Relaxed structures from a DFT study of these cases:
- dicarbonyl(cyclopentadienyl)(ethyl)ruthenium adsorbed on a full inhibitor layer of acetic acid (bound by AcOH → C2H3O2* + ½ H2; 7.6 per nm²) on bare Ru(0001)
- the reaction [C2H3O2]* + RuCpEt(CO)2 → [C2H3O2]Ru(C5H5)Et(CO)* + CO (RuCpEt(CO)2 = dicarbonyl(cyclopentadienyl)(ethyl)ruthenium) at a full inhibitor layer of acetic acid (bound by AcOH → C2H3O2* + ½ H2; 7.6 per nm²) on bare Ru(0001)
- the reaction RuCpEt(CO)2 → C9H9O2Ru* + H* (by C-H scission; RuCpEt(CO)2 = dicarbonyl(cyclopentadienyl)(ethyl)ruthenium) at a full inhibitor layer of acetic acid (bound by AcOH → C2H3O2* + ½ H2; 7.6 per nm²) on bare Ru(0001)
- the reaction RuCpEt(CO)2 → Ru(C5H5)Et(CO)* + CO* (RuCpEt(CO)2 = dicarbonyl(cyclopentadienyl)(ethyl)ruthenium) at a full inhibitor layer of acetic acid (bound by AcOH → C2H3O2* + ½ H2; 7.6 per nm²) on bare Ru(0001)
- dicarbonyl(cyclopentadienyl)(ethyl)ruthenium adsorbed on a full inhibitor layer of acetic acid (bound by AcOH → C2H3O2* + ½ H2; 7.6 per nm²), less one molecule per cell, on bare Ru(0001)
- the reaction RuCpEt(CO)2 → C9H9O2Ru* + H* (by C-H scission; RuCpEt(CO)2 = dicarbonyl(cyclopentadienyl)(ethyl)ruthenium) at a full inhibitor layer of acetic acid (bound by AcOH → C2H3O2* + ½ H2; 7.6 per nm²), less one molecule per cell, on bare Ru(0001)
- the reaction RuCpEt(CO)2 → Ru(C5H5)Et(CO)* + CO* (RuCpEt(CO)2 = dicarbonyl(cyclopentadienyl)(ethyl)ruthenium) at a full inhibitor layer of acetic acid (bound by AcOH → C2H3O2* + ½ H2; 7.6 per nm²), less one molecule per cell, on bare Ru(0001)
- the reaction [C2H3O2]* + RuCpEt(CO)2 → [C2H3O2]Ru(C5H5)Et(CO)* + CO (RuCpEt(CO)2 = dicarbonyl(cyclopentadienyl)(ethyl)ruthenium) at a full inhibitor layer of acetic acid (bound by AcOH → C2H3O2* + ½ H2; 7.6 per nm²), less one molecule per cell, on bare Ru(0001)

They can include metastable forms and reference structures, such as a clean host or a free molecule. Learned potentials proposed many of the starting structures, and made any amorphous part.

A slab (C31H43O24Ru101), relaxed in r2SCAN+rVV10 with the first 50 atoms held:
199
Lattice="13.485 0 0 -6.7425 11.6784 0 0 0 30" pbc="T T F"
Ru 0 1.557 6
Ru 2.697 1.557 6
Ru 5.394 1.557 6
Ru 8.091 1.557 6
Ru 10.788 1.557 6
Ru -1.349 3.893 6
Ru 1.348 3.893 6
Ru 4.045 3.893 6
Ru 6.742 3.893 6
Ru 9.439 3.893 6
Ru -2.697 6.229 6
Ru 0 6.229 6
Ru 2.697 6.229 6
Ru 5.394 6.229 6
Ru 8.091 6.229 6
Ru -4.046 8.564 6
Ru -1.349 8.564 6
Ru 1.348 8.564 6
Ru 4.045 8.564 6
Ru 6.742 8.564 6
Ru -5.394 10.9 6
Ru -2.697 10.9 6
Ru 0 10.9 6
Ru 2.697 10.9 6
Ru 5.394 10.9 6
Ru 1.348 0.779 8.126
Ru 4.045 0.779 8.126
Ru 6.742 0.779 8.126
Ru 9.439 0.779 8.126
Ru 12.136 0.779 8.126
Ru 0 3.114 8.126
Ru 2.697 3.114 8.126
Ru 5.394 3.114 8.126
Ru 8.091 3.114 8.126
Ru 10.788 3.114 8.126
Ru -1.349 5.45 8.126
Ru 1.348 5.45 8.126
Ru 4.045 5.45 8.126
Ru 6.742 5.45 8.126
Ru 9.439 5.45 8.126
Ru -2.697 7.786 8.126
Ru 0 7.786 8.126
Ru 2.697 7.786 8.126
Ru 5.394 7.786 8.126
Ru 8.091 7.786 8.126
Ru -4.046 10.121 8.126
Ru -1.349 10.121 8.126
Ru 1.348 10.121 8.126
Ru 4.045 10.121 8.126
Ru 6.742 10.121 8.126
Ru 0.004 1.563 10.246
Ru 2.689 6.226 10.248
Ru 5.39 6.226 10.248
Ru -4.046 8.557 10.25
Ru 4.048 8.565 10.243
Ru 6.747 8.562 10.245
Ru -5.394 10.898 10.245
Ru 5.396 10.906 10.241
Ru 2.703 1.554 10.256
Ru 5.4 1.553 10.262
Ru 8.09 1.554 10.259
Ru 10.789 1.561 10.261
Ru -1.35 3.892 10.258
Ru 1.352 3.898 10.255
Ru 4.052 3.889 10.251
Ru 6.746 3.896 10.261
Ru 9.439 3.89 10.268
Ru -2.705 6.228 10.252
Ru -0.003 6.23 10.254
Ru 8.087 6.227 10.258
Ru -1.351 8.566 10.259
Ru 1.351 8.567 10.253
Ru -2.7 10.894 10.261
Ru -0.004 10.897 10.263
Ru 2.699 10.903 10.26
Ru 5.429 7.801 12.245
Ru 1.35 0.743 12.282
Ru 6.773 0.746 12.307
Ru 4.065 0.783 12.303
Ru 9.486 0.789 12.312
Ru 12.142 0.775 12.284
Ru 0.036 3.112 12.293
Ru 2.679 3.121 12.29
Ru 5.393 3.082 12.302
Ru 8.095 3.121 12.299
Ru 10.819 3.141 12.312
Ru -1.372 5.446 12.284
Ru 4.045 5.45 12.277
Ru 1.337 5.483 12.301
Ru 6.688 5.488 12.318
Ru 9.392 5.451 12.314
Ru -2.707 7.791 12.297
Ru 0.023 7.775 12.289
Ru 2.74 7.806 12.288
Ru 8.065 7.795 12.276
Ru -4.099 10.117 12.299
Ru -1.378 10.092 12.31
Ru 1.343 10.132 12.298
Ru 4.076 10.093 12.288
Ru 6.73 10.089 12.251
O 1.33 0.512 14.344
O 12.024 0.735 14.337
O 8.134 3.294 14.342
O -1.454 5.334 14.337
O 4.131 5.469 14.326
O 0.17 7.647 14.343
O 6.939 0.546 14.367
O 9.779 0.816 14.386
O 4.182 0.921 14.378
O 5.31 2.866 14.366
O 0.253 3.084 14.357
O 2.492 3.126 14.356
O 11.012 3.34 14.406
O 9.123 5.317 14.395
O 6.367 5.614 14.421
O 1.296 5.708 14.375
O -2.668 7.94 14.354
O 3.011 7.946 14.37
O 4.201 9.842 14.369
O -1.541 9.887 14.372
O -4.397 10.195 14.384
O 1.295 10.268 14.37
C 10.915 0.789 14.936
C 4.776 1.879 14.942
C 1.373 3.065 14.932
C -1.926 4.339 14.946
C 8.571 4.316 14.935
C 5.222 5.519 14.948
C 0.783 6.715 14.93
C -2.12 8.915 14.936
C 3.664 8.855 14.945
C -4.962 11.176 14.941
C 0.756 11.253 14.944
O 7.951 7.757 16.292
C 10.974 0.794 16.436
C 4.873 1.854 16.442
C 1.379 2.987 16.431
C 8.436 4.28 16.43
C -1.827 4.403 16.444
C 5.13 5.473 16.447
C 0.892 6.843 16.423
C 3.879 8.748 16.43
C -2.146 8.929 16.436
C -5.156 11.136 16.429
C 0.757 11.275 16.445
H 4.935 8.916 16.65
H 5.916 1.998 16.725
H 7.422 3.968 16.67
H -0.782 4.544 16.713
H 1.132 7.877 16.669
H -6.184 11.416 16.663
H 7.856 0.566 16.791
H 4.508 0.909 16.84
H 11.881 1.297 16.764
H 2.219 2.386 16.767
H 0.447 2.56 16.795
H 9.112 3.52 16.823
H 1.499 3.995 16.833
H 5.508 4.509 16.782
H -2.385 5.274 16.791
H 4.09 5.566 16.756
H 1.658 6.177 16.814
H 3.567 7.777 16.8
H -2.776 8.128 16.817
H -1.127 8.808 16.806
H -2.516 9.896 16.779
H -4.933 10.147 16.814
H 1.38 10.478 16.845
H -0.267 11.141 16.795
H 4.275 11.442 16.79
H 2.247 0.186 16.9
H 10.091 1.273 16.856
H 4.29 2.678 16.854
H 11.281 3.5 16.915
H 8.659 5.245 16.876
H 5.738 6.257 16.898
H -0.071 6.603 16.877
H 3.311 9.526 16.941
C 7.863 7.754 17.438
H -4.019 9.633 18.632
H 6.699 4.91 18.762
O 5.924 10.17 19.08
C 6.591 9.231 19.152
Ru 7.635 7.716 19.281
H 9.29 5.198 19.451
H -3.281 8.333 19.545
C -4.142 9.008 19.513
C 7.071 5.512 19.575
C 8.449 5.674 19.932
C 6.291 6.284 20.463
H 5.216 6.373 20.451
H -5.02 10.602 20.699
C -4.202 9.88 20.755
H -3.273 10.451 20.875
C 8.501 6.537 21.055
C 7.18 6.933 21.382
H 9.399 6.872 21.55
H -4.346 9.302 21.671
H 6.893 7.585 22.192

A slab (C31H43O24Ru101), relaxed in r2SCAN+rVV10 with the first 50 atoms held:
199
Lattice="13.485 0 0 -6.7425 11.6784 0 0 0 30" pbc="T T F"
Ru 0 1.557 6
Ru 2.697 1.557 6
Ru 5.394 1.557 6
Ru 8.091 1.557 6
Ru 10.788 1.557 6
Ru -1.349 3.893 6
Ru 1.348 3.893 6
Ru 4.045 3.893 6
Ru 6.742 3.893 6
Ru 9.439 3.893 6
Ru -2.697 6.229 6
Ru 0 6.229 6
Ru 2.697 6.229 6
Ru 5.394 6.229 6
Ru 8.091 6.229 6
Ru -4.046 8.564 6
Ru -1.349 8.564 6
Ru 1.348 8.564 6
Ru 4.045 8.564 6
Ru 6.742 8.564 6
Ru -5.394 10.9 6
Ru -2.697 10.9 6
Ru 0 10.9 6
Ru 2.697 10.9 6
Ru 5.394 10.9 6
Ru 1.348 0.779 8.126
Ru 4.045 0.779 8.126
Ru 6.742 0.779 8.126
Ru 9.439 0.779 8.126
Ru 12.136 0.779 8.126
Ru 0 3.114 8.126
Ru 2.697 3.114 8.126
Ru 5.394 3.114 8.126
Ru 8.091 3.114 8.126
Ru 10.788 3.114 8.126
Ru -1.349 5.45 8.126
Ru 1.348 5.45 8.126
Ru 4.045 5.45 8.126
Ru 6.742 5.45 8.126
Ru 9.439 5.45 8.126
Ru -2.697 7.786 8.126
Ru 0 7.786 8.126
Ru 2.697 7.786 8.126
Ru 5.394 7.786 8.126
Ru 8.091 7.786 8.126
Ru -4.046 10.121 8.126
Ru -1.349 10.121 8.126
Ru 1.348 10.121 8.126
Ru 4.045 10.121 8.126
Ru 6.742 10.121 8.126
Ru 0.004 1.563 10.247
Ru 5.388 6.225 10.248
Ru -4.046 8.557 10.247
Ru 4.047 8.565 10.243
Ru 6.746 8.562 10.243
Ru -5.394 10.899 10.244
Ru 5.396 10.907 10.241
Ru 2.703 1.554 10.258
Ru 5.399 1.553 10.262
Ru 8.09 1.554 10.259
Ru 10.79 1.561 10.262
Ru -1.349 3.892 10.258
Ru 1.351 3.897 10.256
Ru 4.051 3.889 10.253
Ru 6.746 3.895 10.26
Ru 9.439 3.89 10.268
Ru -2.705 6.227 10.251
Ru -0.003 6.23 10.255
Ru 2.69 6.226 10.25
Ru 8.088 6.227 10.256
Ru -1.35 8.566 10.258
Ru 1.352 8.567 10.254
Ru -2.699 10.896 10.261
Ru -0.004 10.898 10.263
Ru 2.698 10.902 10.259
Ru 5.429 7.802 12.245
Ru 6.73 10.088 12.249
Ru 1.35 0.739 12.285
Ru 6.772 0.748 12.306
Ru 4.065 0.784 12.308
Ru 9.484 0.789 12.31
Ru 12.14 0.775 12.288
Ru 0.035 3.11 12.295
Ru 2.677 3.121 12.292
Ru 5.393 3.083 12.301
Ru 8.096 3.123 12.3
Ru 10.818 3.141 12.312
Ru -1.372 5.445 12.284
Ru 4.047 5.449 12.284
Ru 1.338 5.482 12.303
Ru 6.691 5.488 12.311
Ru 9.393 5.451 12.315
Ru -2.707 7.79 12.292
Ru 0.024 7.774 12.29
Ru 2.74 7.806 12.291
Ru 8.065 7.795 12.27
Ru -4.097 10.114 12.293
Ru -1.379 10.093 12.31
Ru 1.342 10.133 12.301
Ru 4.075 10.093 12.288
O 1.32 0.481 14.349
O 12.01 0.739 14.342
O 8.133 3.303 14.343
O -1.452 5.333 14.337
O 4.15 5.473 14.343
O 0.168 7.641 14.344
O -2.666 7.933 14.347
O 6.927 0.551 14.363
O 9.765 0.821 14.376
O 4.178 0.932 14.385
O 5.307 2.877 14.36
O 0.251 3.071 14.36
O 2.489 3.122 14.356
O 11.009 3.341 14.405
O 9.122 5.326 14.397
O 6.385 5.645 14.409
O 1.295 5.703 14.376
O 3.003 7.951 14.376
O -1.542 9.882 14.375
O 4.188 9.851 14.368
O -4.413 10.16 14.375
O 1.282 10.273 14.376
C 10.898 0.798 14.934
C 4.759 1.902 14.945
C 1.372 3.044 14.934
C -1.918 4.334 14.946
C 8.56 4.328 14.938
C 0.774 6.705 14.932
C -2.103 8.898 14.932
C 3.635 8.876 14.95
C -4.992 11.132 14.936
C 0.729 11.253 14.946
C 5.246 5.557 14.951
C 10.927 0.82 16.434
C 4.82 1.921 16.446
C 1.389 2.914 16.43
C 8.408 4.309 16.432
C -1.795 4.384 16.442
C 0.864 6.822 16.427
C 3.785 8.815 16.445
C -2.111 8.879 16.432
C -5.214 11.052 16.418
C 0.696 11.272 16.446
C 5.189 5.599 16.453
H 5.863 2.021 16.75
H 2.126 2.168 16.718
H 7.47 3.818 16.682
H -0.754 4.572 16.694
H 1.159 7.84 16.68
H 4.793 9.118 16.727
H -5.218 10.016 16.75
H -6.152 11.541 16.676
H 7.947 0.491 16.802
H 11.895 1.168 16.787
H 10.126 1.453 16.813
H 0.41 2.628 16.805
H 4.273 2.789 16.813
H -2.388 5.221 16.816
H 8.447 5.312 16.849
H 4.155 5.653 16.787
H 1.58 6.111 16.833
H 5.754 6.46 16.81
H 3.561 7.821 16.817
H -2.539 7.943 16.785
H -1.093 8.992 16.802
H -2.702 9.722 16.796
H -0.342 11.316 16.773
H 4.03 11.487 16.809
H 4.398 1.012 16.87
H 11.365 3.459 16.908
H 9.212 3.712 16.86
H 1.689 3.869 16.869
H 5.654 4.702 16.858
H -0.121 6.643 16.86
H 3.092 9.524 16.901
H 1.17 10.385 16.86
H -4.403 11.574 16.93
H 8.618 7.684 17.476
C 8.641 7.476 18.536
H -3.617 10.445 18.787
O 5.857 10.572 18.871
H 6.576 6.705 18.958
H -2.765 8.028 19.118
H 1.455 0.597 19.215
C 7.563 6.944 19.32
C -3.726 7.626 19.398
C 6.737 10.004 19.355
H 3.067 1.086 19.73
C -3.997 10.624 19.796
C 2.255 0.375 19.924
Ru 8.093 9.02 20.135
H -3.175 10.442 20.494
C 8.018 6.784 20.648
C -4.101 7.218 20.702
H 1.872 0.588 20.924
H 7.441 6.406 21.476
H -3.465 7.207 21.573
C 7.717 9.78 21.779
O 7.479 10.223 22.815

A slab (C22H33O22Ru100), relaxed in r2SCAN+rVV10 with the first 50 atoms held:
177
Lattice="13.485 0 0 -6.7425 11.6784 0 0 0 25" pbc="T T F"
Ru 0 1.557 6
Ru 2.697 1.557 6
Ru 5.394 1.557 6
Ru 8.091 1.557 6
Ru 10.788 1.557 6
Ru -1.349 3.893 6
Ru 1.348 3.893 6
Ru 4.045 3.893 6
Ru 6.742 3.893 6
Ru 9.439 3.893 6
Ru -2.697 6.229 6
Ru 0 6.229 6
Ru 2.697 6.229 6
Ru 5.394 6.229 6
Ru 8.091 6.229 6
Ru -4.046 8.564 6
Ru -1.349 8.564 6
Ru 1.348 8.564 6
Ru 4.045 8.564 6
Ru 6.742 8.564 6
Ru -5.394 10.9 6
Ru -2.697 10.9 6
Ru 0 10.9 6
Ru 2.697 10.9 6
Ru 5.394 10.9 6
Ru 1.348 0.779 8.126
Ru 4.045 0.779 8.126
Ru 6.742 0.779 8.126
Ru 9.439 0.779 8.126
Ru 12.136 0.779 8.126
Ru 0 3.114 8.126
Ru 2.697 3.114 8.126
Ru 5.394 3.114 8.126
Ru 8.091 3.114 8.126
Ru 10.788 3.114 8.126
Ru -1.349 5.45 8.126
Ru 1.348 5.45 8.126
Ru 4.045 5.45 8.126
Ru 6.742 5.45 8.126
Ru 9.439 5.45 8.126
Ru -2.697 7.786 8.126
Ru 0 7.786 8.126
Ru 2.697 7.786 8.126
Ru 5.394 7.786 8.126
Ru 8.091 7.786 8.126
Ru -4.046 10.121 8.126
Ru -1.349 10.121 8.126
Ru 1.348 10.121 8.126
Ru 4.045 10.121 8.126
Ru 6.742 10.121 8.126
Ru 0.004 1.562 10.249
Ru -2.703 6.228 10.249
Ru 2.69 6.225 10.25
Ru 5.388 6.225 10.247
Ru -4.045 8.557 10.247
Ru 4.048 8.565 10.243
Ru 6.746 8.562 10.243
Ru -5.394 10.899 10.244
Ru 5.396 10.907 10.241
Ru 2.702 1.553 10.259
Ru 5.399 1.553 10.263
Ru 8.089 1.556 10.26
Ru 10.79 1.561 10.262
Ru -1.349 3.891 10.257
Ru 1.351 3.897 10.256
Ru 4.052 3.889 10.253
Ru 6.747 3.894 10.262
Ru 9.438 3.888 10.268
Ru -0.002 6.23 10.254
Ru 8.087 6.228 10.254
Ru -1.35 8.566 10.258
Ru 1.352 8.567 10.254
Ru -2.699 10.895 10.261
Ru -0.004 10.898 10.263
Ru 2.698 10.902 10.259
Ru 5.429 7.802 12.245
Ru 6.729 10.089 12.249
Ru 1.35 0.738 12.29
Ru 6.772 0.748 12.307
Ru 4.064 0.783 12.307
Ru 9.482 0.79 12.308
Ru 12.14 0.775 12.289
Ru 0.035 3.11 12.295
Ru 2.677 3.121 12.291
Ru 5.393 3.082 12.301
Ru 8.096 3.125 12.306
Ru 10.817 3.141 12.311
Ru -1.371 5.445 12.282
Ru 4.046 5.449 12.283
Ru 1.337 5.481 12.302
Ru 6.69 5.489 12.312
Ru 9.394 5.453 12.308
Ru -2.705 7.79 12.294
Ru 0.024 7.774 12.289
Ru 2.74 7.806 12.29
Ru 8.065 7.795 12.27
Ru -4.096 10.114 12.293
Ru -1.378 10.093 12.311
Ru 1.342 10.133 12.299
Ru 4.075 10.093 12.288
O 12.003 0.742 14.347
O -1.45 5.331 14.333
O 4.147 5.472 14.339
O 0.166 7.64 14.342
O -2.67 7.934 14.349
O 1.316 0.47 14.362
O 6.927 0.548 14.365
O 9.758 0.823 14.373
O 4.176 0.929 14.382
O 5.307 2.873 14.36
O 0.251 3.067 14.359
O 2.489 3.12 14.355
O 8.135 3.326 14.356
O 11.006 3.342 14.403
O 9.129 5.347 14.381
O 1.293 5.702 14.374
O 6.38 5.651 14.41
O 3.003 7.949 14.374
O -1.55 9.884 14.376
O 4.185 9.852 14.37
O -4.419 10.149 14.372
O 1.281 10.269 14.372
C 10.889 0.802 14.933
C 4.76 1.897 14.943
C 1.372 3.038 14.932
C -1.916 4.334 14.943
C 8.56 4.361 14.936
C 0.771 6.703 14.931
C -2.129 8.91 14.936
C 3.635 8.874 14.949
C -5.005 11.112 14.941
C 0.725 11.246 14.945
C 5.241 5.553 14.952
C 10.907 0.829 16.434
C 4.825 1.908 16.443
C 1.393 2.895 16.426
C -1.784 4.382 16.438
C 8.403 4.386 16.43
C 0.854 6.818 16.426
C 3.789 8.805 16.444
C -2.174 8.923 16.436
C -5.253 10.997 16.419
C 0.687 11.254 16.445
C 5.175 5.566 16.454
H 5.866 2.022 16.746
H 2.123 2.138 16.7
H 7.466 3.902 16.693
H -0.737 4.54 16.684
H 1.148 7.835 16.683
H 4.802 9.099 16.72
H -5.268 9.949 16.715
H -6.195 11.485 16.667
H 7.919 0.478 16.811
H 11.877 1.169 16.791
H 10.112 1.475 16.803
H 0.412 2.613 16.8
H 4.264 2.765 16.817
H 5.595 4.636 16.833
H -2.35 5.237 16.813
H 8.435 5.405 16.808
H 4.14 5.645 16.779
H 1.569 6.106 16.833
H 3.566 7.809 16.812
H -2.743 8.073 16.808
H -1.155 8.89 16.823
H -2.631 9.855 16.771
H -0.354 11.275 16.766
H 3.988 11.498 16.806
H 4.416 0.989 16.86
H 11.352 3.466 16.906
H 1.703 3.841 16.875
H 9.209 3.807 16.88
H 5.771 6.387 16.852
H -0.133 6.638 16.854
H 3.098 9.513 16.904
H 1.172 10.37 16.852
H -4.452 11.501 16.963

A slab (C31H43O24Ru101), relaxed in r2SCAN+rVV10 with the first 50 atoms held:
199
Lattice="13.485 0 0 -6.7425 11.6784 0 0 0 30" pbc="T T F"
Ru 0 1.557 6
Ru 2.697 1.557 6
Ru 5.394 1.557 6
Ru 8.091 1.557 6
Ru 10.788 1.557 6
Ru -1.349 3.893 6
Ru 1.348 3.893 6
Ru 4.045 3.893 6
Ru 6.742 3.893 6
Ru 9.439 3.893 6
Ru -2.697 6.229 6
Ru 0 6.229 6
Ru 2.697 6.229 6
Ru 5.394 6.229 6
Ru 8.091 6.229 6
Ru -4.046 8.564 6
Ru -1.349 8.564 6
Ru 1.348 8.564 6
Ru 4.045 8.564 6
Ru 6.742 8.564 6
Ru -5.394 10.9 6
Ru -2.697 10.9 6
Ru 0 10.9 6
Ru 2.697 10.9 6
Ru 5.394 10.9 6
Ru 1.348 0.779 8.126
Ru 4.045 0.779 8.126
Ru 6.742 0.779 8.126
Ru 9.439 0.779 8.126
Ru 12.136 0.779 8.126
Ru 0 3.114 8.126
Ru 2.697 3.114 8.126
Ru 5.394 3.114 8.126
Ru 8.091 3.114 8.126
Ru 10.788 3.114 8.126
Ru -1.349 5.45 8.126
Ru 1.348 5.45 8.126
Ru 4.045 5.45 8.126
Ru 6.742 5.45 8.126
Ru 9.439 5.45 8.126
Ru -2.697 7.786 8.126
Ru 0 7.786 8.126
Ru 2.697 7.786 8.126
Ru 5.394 7.786 8.126
Ru 8.091 7.786 8.126
Ru -4.046 10.121 8.126
Ru -1.349 10.121 8.126
Ru 1.348 10.121 8.126
Ru 4.045 10.121 8.126
Ru 6.742 10.121 8.126
Ru 0.005 1.563 10.243
Ru 4.051 3.89 10.248
Ru 2.69 6.224 10.242
Ru 5.389 6.224 10.244
Ru 4.046 8.566 10.242
Ru -5.394 10.898 10.242
Ru 5.396 10.907 10.24
Ru 2.702 1.555 10.253
Ru 5.4 1.554 10.256
Ru 8.092 1.553 10.252
Ru 10.792 1.561 10.256
Ru -1.347 3.894 10.257
Ru 1.352 3.896 10.253
Ru 6.747 3.896 10.258
Ru 9.442 3.893 10.265
Ru -2.706 6.229 10.258
Ru -0.004 6.23 10.254
Ru 8.091 6.228 10.264
Ru -4.046 8.553 10.258
Ru -1.353 8.562 10.259
Ru 1.35 8.567 10.252
Ru 6.748 8.562 10.256
Ru -2.698 10.894 10.257
Ru -0.002 10.896 10.257
Ru 2.699 10.901 10.26
Ru 1.351 0.741 12.279
Ru 6.774 0.748 12.29
Ru 4.067 0.786 12.295
Ru 9.491 0.791 12.306
Ru 12.146 0.772 12.278
Ru 0.039 3.11 12.292
Ru 2.68 3.121 12.288
Ru 5.392 3.084 12.295
Ru 8.098 3.113 12.286
Ru 10.823 3.138 12.305
Ru -1.371 5.444 12.289
Ru 9.392 5.446 12.324
Ru 1.339 5.479 12.293
Ru 4.045 5.45 12.274
Ru 6.688 5.467 12.313
Ru -2.705 7.792 12.31
Ru 0.027 7.773 12.291
Ru 2.737 7.805 12.275
Ru 5.411 7.795 12.264
Ru 8.078 7.789 12.327
Ru -4.079 10.129 12.298
Ru -1.368 10.095 12.298
Ru 1.341 10.135 12.302
Ru 4.068 10.095 12.291
Ru 6.729 10.106 12.273
H 6.746 8.565 13.37
O 1.339 0.522 14.346
O 6.952 0.589 14.337
O 12.037 0.726 14.326
O 8.142 3.228 14.326
O -1.459 5.325 14.347
O 4.127 5.486 14.326
O 2.969 7.947 14.34
O 9.794 0.834 14.375
O 4.202 0.92 14.365
O 5.319 2.867 14.358
O 0.262 3.083 14.355
O 2.502 3.124 14.353
O 11.022 3.322 14.391
O 9.125 5.251 14.414
O 6.364 5.498 14.412
O 1.297 5.686 14.357
O 0.186 7.631 14.35
O -2.604 7.96 14.375
O -1.464 9.901 14.353
O 4.123 9.865 14.385
O -4.228 10.298 14.382
O 1.301 10.312 14.387
C 10.93 0.806 14.927
C 4.819 1.863 14.932
C 1.383 3.073 14.93
C 8.579 4.236 14.938
C -1.937 4.326 14.946
C 5.22 5.455 14.947
C 0.783 6.683 14.929
C -2 8.918 14.933
C 3.527 8.903 14.942
C -4.814 11.262 14.946
C 0.813 11.337 14.936
H -4.731 8.45 15.431
H 7.886 6.827 15.461
C 7.846 7.894 15.624
H 5.811 7.931 16.188
C 6.74 8.482 16.181
H 6.624 9.559 16.151
C 10.995 0.849 16.423
C 4.977 1.783 16.424
C 1.39 3.018 16.43
C 8.423 4.179 16.43
C -1.871 4.371 16.445
C 5.125 5.368 16.443
C 0.864 6.744 16.427
C -1.918 8.914 16.43
C 3.483 8.852 16.44
C -4.829 11.297 16.446
C 0.935 11.482 16.426
H 7.721 0.861 16.678
H 11.922 1.323 16.738
H 5.946 2.192 16.705
H 7.359 4.17 16.656
H -0.827 4.307 16.744
H 5.186 4.317 16.722
H -0.896 9.132 16.733
H 1.019 0.126 16.802
H 2.787 0.179 16.782
H 4.903 0.749 16.753
H 10.132 1.368 16.835
H 2.241 2.44 16.778
H 0.47 2.574 16.803
H 8.849 3.246 16.798
H 1.488 4.034 16.817
H -2.261 5.329 16.79
H 4.161 5.744 16.779
H 1.757 6.232 16.779
H 0.873 7.779 16.757
H 3.605 7.828 16.779
H -2.223 7.953 16.834
H 2.497 9.181 16.765
H -2.565 9.705 16.815
H 1.826 10.983 16.792
H 4.255 11.507 16.807
H 4.2 2.372 16.913
H 11.066 3.553 16.901
H 8.896 5.025 16.916
H 5.937 5.906 16.932
H -0.017 6.262 16.851
H 4.242 9.487 16.888
H -4.78 10.291 16.858
H 0.058 11.046 16.908
H -4.009 6.983 17.488
C 9.107 7.22 18.474
Ru 7.055 8.3 18.74
H -3.558 9.265 18.83
C 6.454 10.05 18.776
C 5.321 7.691 18.943
O 6.087 11.141 18.887
H 7.907 5.415 19.011
O 4.274 7.279 19.21
C -4.175 8.445 19.159
C 8.248 6.408 19.257
C 8.605 8.373 20.404
C 7.957 7.117 20.467
H -4.91 9.14 21.162
H 7.34 6.762 21.277
